Relaxed point defects in Zr2GaC (P63/mmc)

Each is one defect in a periodic cell, named by the atoms that it adds and removes. Nearby atoms may have rearranged, and its site needn't be the most stable one. Unless it was free, the lattice is the bulk crystal's, which may come from another functional.

One interstitial Cu atom (C18CuGa18Zr36), relaxed in r2SCAN with the lattice free:
73
Lattice="5.0065 8.6715 0 5.0065 -8.6715 0 0 0 -14.1748" pbc="T T T"
C 5.008 2.889 -14.093
Zr 5.008 -4.824 -12.926
Zr 3.335 -1.926 -12.926
Zr 6.681 -1.926 -12.926
Zr 5.008 0.945 -12.876
Zr 1.659 0.955 -12.937
Zr 8.357 0.955 -12.937
Zr 3.324 3.861 -12.876
Zr 6.692 3.861 -12.876
Zr 5.008 6.757 -12.937
Ga 5.008 -6.754 -10.638
Ga 3.401 -3.819 -10.638
Ga 6.615 -3.819 -10.638
Ga 1.663 -0.96 -10.638
Ga 5.008 -1.037 -10.638
Ga 8.353 -0.96 -10.638
Ga 3.263 1.882 -10.638
Ga 6.754 1.882 -10.638
Ga 5.008 4.905 -10.638
Zr 5.008 -4.824 -8.351
Zr 3.335 -1.926 -8.351
Zr 6.681 -1.926 -8.351
Zr 5.008 0.945 -8.401
Zr 3.324 3.861 -8.401
Zr 6.692 3.861 -8.401
Zr 1.659 0.955 -8.34
Zr 8.357 0.955 -8.34
Zr 5.008 6.757 -8.34
C 5.008 2.889 -7.184
C 3.342 -5.78 -7.102
C 6.674 -5.78 -7.102
C 1.673 -2.891 -7.102
C 5.008 -2.892 -7.092
C 8.343 -2.891 -7.102
C 0.002 -0.001 -7.073
C 3.34 -0.004 -7.102
C 6.676 -0.004 -7.102
Zr 3.373 1.945 -5.886
Zr 6.643 1.945 -5.886
Zr 5.008 4.778 -5.886
Zr 5.008 -6.748 -5.798
Zr 3.331 -3.86 -5.837
Zr 6.685 -3.86 -5.837
Zr 1.668 -0.963 -5.798
Zr 5.008 -0.955 -5.837
Zr 8.348 -0.963 -5.798
Ga 5.008 -4.702 -3.551
Ga 3.44 -1.987 -3.551
Ga 6.576 -1.987 -3.551
Cu 0.002 -0.001 -3.551
Ga 5.008 0.991 -3.551
Ga 2.022 1.165 -3.551
Ga 7.994 1.165 -3.551
Ga 3.364 3.838 -3.551
Ga 6.652 3.838 -3.551
Ga 5.008 6.338 -3.551
Zr 5.008 -6.748 -1.304
Zr 3.331 -3.86 -1.265
Zr 6.685 -3.86 -1.265
Zr 1.668 -0.963 -1.304
Zr 5.008 -0.955 -1.265
Zr 8.348 -0.963 -1.304
Zr 3.373 1.945 -1.216
Zr 6.643 1.945 -1.216
Zr 5.008 4.778 -1.216
C 3.342 -5.78 0
C 6.674 -5.78 0
C 1.673 -2.891 0
C 5.008 -2.892 -0.01
C 8.343 -2.891 0
C 0.002 -0.001 -0.029
C 3.34 -0.004 0
C 6.676 -0.004 0
